Relaxed point defects in ZrIr3B4 (P63/m)

Each is one defect in a periodic cell, named by the atoms that it adds and removes. Nearby atoms may have rearranged, and its site needn't be the most stable one. Unless it was free, the lattice is the bulk crystal's, which may come from another functional.

One interstitial H atom (B16HIr12Zr4), relaxed in r2SCAN with the lattice free:
33
Lattice="0 0 7.0529 3.8162 6.5907 0 -3.8329 6.6003 0" pbc="T T T"
Zr 0.011 4.347 0.867
B 0.59 6.899 0.867
Ir -1.587 7.051 0.867
Ir 2.257 8.266 0.867
B -1.941 9.167 0.867
B 1.298 10.202 0.867
Ir -0.721 10.95 0.867
B -3.805 6.588 1.747
Ir 0.701 2.153 2.635
B -1.304 2.913 2.624
B 1.916 3.949 2.624
Ir -2.243 4.857 2.605
Ir 1.573 6.075 2.623
B -0.57 6.24 2.578
Zr -0.003 8.774 2.624
B 3.694 6.598 3.518
Zr 0.024 4.362 4.393
H -1.947 5.348 4.393
B 0.638 6.896 4.393
Ir -1.482 7.079 4.393
Ir 2.267 8.274 4.393
B -1.916 9.169 4.393
B 1.249 10.186 4.393
Ir -0.735 10.992 4.393
B 3.694 6.598 5.269
Ir 0.701 2.153 6.151
B -1.304 2.913 6.163
B 1.916 3.949 6.162
Ir -2.243 4.857 6.181
Ir 1.573 6.075 6.163
B -0.57 6.24 6.208
Zr -0.003 8.774 6.162
B -3.805 6.588 7.039
